Relaxed structures: CuGa2 with Zn on 1 of 7 Cu sites and In on 3 of 14 Ga sites

The cell and atoms relaxed within their starting symmetry. The learned potential PET-MAD chose the sites of any additives.

The crystal (Cu6Ga11In3Zn), relaxed in r2SCAN:
21
Lattice="6.4908 0.0064 -0.0016 1.3052 7.0573 -0.0467 2.5969 2.1168 7.5831" pbc="T T T"
Ga 4.504 1.841 0.283
In 7.175 4.458 0.671
Zn 5.272 6.407 1.15
In 1.866 1.163 1.44
Ga 4.551 3.823 1.849
Cu 2.772 5.642 2.287
Ga 7.234 7.335 2.585
Ga 1.986 3.317 3.014
Cu 6.501 4.953 3.289
Ga 4.617 6.718 3.752
Ga 5.842 2.476 3.884
Cu 3.997 4.259 4.269
Ga 8.465 5.922 4.702
Ga 3.191 1.881 5.018
Cu 7.673 3.492 5.407
Ga 5.846 5.211 5.721
Ga 8.425 8.14 5.944
Cu 5.201 2.864 6.329
Ga 3.189 4.424 6.669
In 5.857 7.443 7.13
Cu 8.853 2.161 7.536
